Relaxed surfaces of SbCs2K (F-43m)

Miller indices refer to the conventional cell with roughly a = 8.8 Å. A slab's termination, or an adsorbate's site, needn't be the most stable one. Unless it was free, the lattice is the bulk crystal's, which may come from another functional.

A (111) slab (12 Cs, 6 K and 6 Sb atoms), relaxed in r2SCAN+rVV10 with the first 10 atoms held:
24
Lattice="6.252 0 0 0 10.8287 0 0 0 31.6942" pbc="T T F"
Cs 3.126 1.805 13.295
Cs 0 7.219 13.295
Cs 0 0 14.571
Cs 3.126 5.414 14.571
Sb 0 3.61 15.847
Sb 3.126 9.024 15.847
K 3.126 1.805 17.123
K 0 7.219 17.123
Cs 0 0 18.399
Cs 3.126 5.414 18.399
Cs 0 3.774 8.731
Cs 0 7.685 9.121
Cs 3.126 1.393 9.172
Sb 3.126 5.315 10.67
Sb 0 0.178 10.858
K 3.126 8.993 11.738
K 0 3.619 12.229
Cs 0 3.555 19.586
Cs 3.126 9.109 19.896
Sb 0 7.085 20.84
Sb 3.126 1.936 21.145
K 3.126 5.86 22.147
K 0 10.328 22.316
Cs 0 3.432 23.233

A (100) slab (16 Cs, 8 K and 8 Sb atoms), relaxed in r2SCAN+rVV10 with the first 20 atoms held:
32
Lattice="8.8416 0 0 0 8.8416 0 0 0 34.0633" pbc="T T F"
Cs 2.21 2.21 12.611
K 6.631 2.21 12.611
K 2.21 6.631 12.611
Cs 6.631 6.631 12.611
Cs 0 0 14.821
Sb 4.421 0 14.821
Sb 0 4.421 14.821
Cs 4.421 4.421 14.821
K 2.21 2.21 17.032
Cs 6.631 2.21 17.032
Cs 2.21 6.631 17.032
K 6.631 6.631 17.032
Sb 0 0 19.242
Cs 4.421 0 19.242
Cs 0 4.421 19.242
Sb 4.421 4.421 19.242
Cs 2.21 2.21 21.452
K 6.631 2.21 21.452
K 2.21 6.631 21.452
Cs 6.631 6.631 21.452
Cs 2.21 6.631 8.206
K 2.21 2.21 8.819
Cs 7.845 4.451 9.584
Cs 5.418 8.811 9.584
Sb 4.31 4.46 10.399
Sb 0.11 8.802 10.399
Sb 4.531 0.04 23.665
Sb 8.731 4.381 23.665
Cs 0.997 0.03 24.479
Cs 3.424 4.391 24.479
K 6.631 6.631 25.244
Cs 6.631 2.21 25.858

A (111) slab (6 Cs, 3 K and 3 Sb atoms), relaxed in r2SCAN+rVV10 with the first 4 atoms held:
12
Lattice="6.252 0 0 -3.126 5.4144 0 0 0 30.418" pbc="T T F"
Cs 0 0 13.295
Sb 0 3.61 14.571
K 3.126 1.805 15.847
Cs 0 0 17.123
Cs 3.126 1.805 7.661
Sb 0 0 9.532
K 0 3.61 10.04
Cs 3.126 1.805 11.744
Cs 0 3.61 18.507
Sb 3.126 1.805 20.125
K 0 0 20.847
Cs 0 3.61 22.467

A (331) slab (28 Cs, 14 K and 14 Sb atoms), relaxed in r2SCAN+rVV10 with the first 22 atoms held:
56
Lattice="12.504 0 0 3.126 13.6259 0 0 0 30.5789" pbc="T T F"
Cs 3.126 12.192 12.754
Cs 9.378 12.192 12.754
Sb 6.252 10.04 13.261
Sb 12.504 10.04 13.261
K 3.126 7.889 13.768
K 9.378 7.889 13.768
Cs 6.252 5.737 14.275
Cs 12.504 5.737 14.275
Cs 3.126 3.586 14.782
Cs 9.378 3.586 14.782
Sb 6.252 1.434 15.289
Sb 12.504 1.434 15.289
K 6.252 12.909 15.797
K 12.504 12.909 15.797
Cs 3.126 10.757 16.304
Cs 9.378 10.757 16.304
Cs 6.252 8.606 16.811
Cs 12.504 8.606 16.811
Sb 3.126 6.454 17.318
Sb 9.378 6.454 17.318
K 6.252 4.303 17.825
K 12.504 4.303 17.825
Cs 2.579 2.56 8.296
Cs 9.962 2.763 8.339
K 12.349 12.555 8.271
Cs 6.215 4.05 8.627
K 6.32 12.305 8.703
Sb 12.446 0.035 9.317
Sb 6.224 0.346 9.317
Cs 2.873 9.737 10.168
Cs 9.55 9.501 10.344
Cs 12.561 6.889 10.409
Cs 6.168 7.362 10.625
Sb 9.261 5.168 11.246
Sb 3.227 5.037 11.256
K 12.483 2.901 11.693
Cs 9.376 0.565 11.973
K 6.293 2.831 11.968
Cs 3.123 0.689 12.073
Cs 3.065 2.289 18.413
Cs 12.358 0.049 18.682
Cs 9.428 2.669 18.738
Cs 6.285 0.035 18.786
Sb 6.121 11.517 19.406
Sb 12.567 11.284 19.485
K 3.17 9.318 19.683
Cs 12.094 6.967 20.238
K 9.272 10.09 20.194
Cs 6.746 6.836 20.284
Sb 12.598 2.768 21.228
Sb 6.369 2.979 21.168
Cs 3.136 4.955 21.587
K 8.628 0.236 21.779
K 3.632 0.809 21.872
Cs 3.234 12.576 22.162
Cs 9.557 4.04 23.054

A (110) slab (10 Cs, 5 K and 5 Sb atoms), relaxed in r2SCAN+rVV10 with the first 4 atoms held:
20
Lattice="6.252 0 0 0 8.8416 0 0 0 28.884" pbc="T T F"
Sb 0 0 14.442
Cs 3.126 2.21 14.442
Cs 0 4.421 14.442
K 3.126 6.631 14.442
Cs 3.126 1.781 7.246
K 3.126 6.841 8.219
Sb 0 8.803 8.415
Cs 0 4.182 8.482
Sb 3.126 4.28 11.114
Cs 3.126 0.198 11.155
K 0 2.084 11.387
Cs 0 6.603 11.395
K 0 2.084 17.497
Cs 0 6.603 17.489
Cs 3.126 0.198 17.729
Sb 3.126 4.28 17.77
Cs 0 4.182 20.402
Sb 0 8.803 20.469
K 3.126 6.841 20.665
Cs 3.126 1.781 21.638

A (210) slab (28 Cs, 14 K and 14 Sb atoms), relaxed in r2SCAN+rVV10 with the first 20 atoms held:
56
Lattice="10.8287 0 0 -3.6096 16.1425 0 0 0 30.2193" pbc="T T F"
Cs 3.61 3.229 13.133
Sb 5.414 7.264 13.133
Cs 7.219 11.3 13.133
Sb -1.805 15.335 13.133
Cs 0 2.421 14.121
K 1.805 6.457 14.121
Cs 3.61 10.493 14.121
K 5.414 14.528 14.121
Sb 7.219 1.614 15.11
Cs 9.024 5.65 15.11
Sb 0 9.686 15.11
Cs 1.805 13.721 15.11
K 3.61 0.807 16.098
Cs 5.414 4.843 16.098
K 7.219 8.878 16.098
Cs -1.805 12.914 16.098
Cs 0 0 17.087
Sb 1.805 4.036 17.087
Cs 3.61 8.071 17.087
Sb 5.414 12.107 17.087
Cs 8.521 2.911 7.807
K -0.467 7.533 8.292
Cs 1.343 13.01 8.337
Sb -1.552 10.531 9.461
Sb 5.401 2.748 9.594
Cs 6.996 6.277 9.668
Cs 3.213 5.678 9.758
Cs 7.401 13.795 9.792
K 5.758 10.172 9.874
K 2.051 1.765 10.025
Sb -0.285 4.69 10.843
Cs 1.814 9.281 11.204
Cs 8.789 0.777 11.287
Sb 3.814 12.845 11.252
Cs 1.658 15.966 11.881
K -0.052 12.323 12.131
Cs -1.745 8.04 12.242
K 7.17 3.976 12.361
K 1.834 11.265 17.865
Cs 3.565 15.343 17.956
K 9.196 3.323 18.092
Cs -0.033 7.043 18.349
Sb 7.09 6.384 18.935
Cs -1.6 10.343 18.915
Cs 5.659 2.586 18.954
Sb 0.051 14.447 19.36
K 3.513 6.002 20.154
K 7.413 14.233 20.321
Cs 1.725 1.815 20.412
Sb 2.017 9.167 20.643
Cs 5.724 9.366 20.625
Cs 3.686 12.676 20.565
Sb 8.916 0.929 20.744
Cs 8.758 4.694 21.902
K 2.242 16.046 21.882
Cs 0.135 11.641 22.432
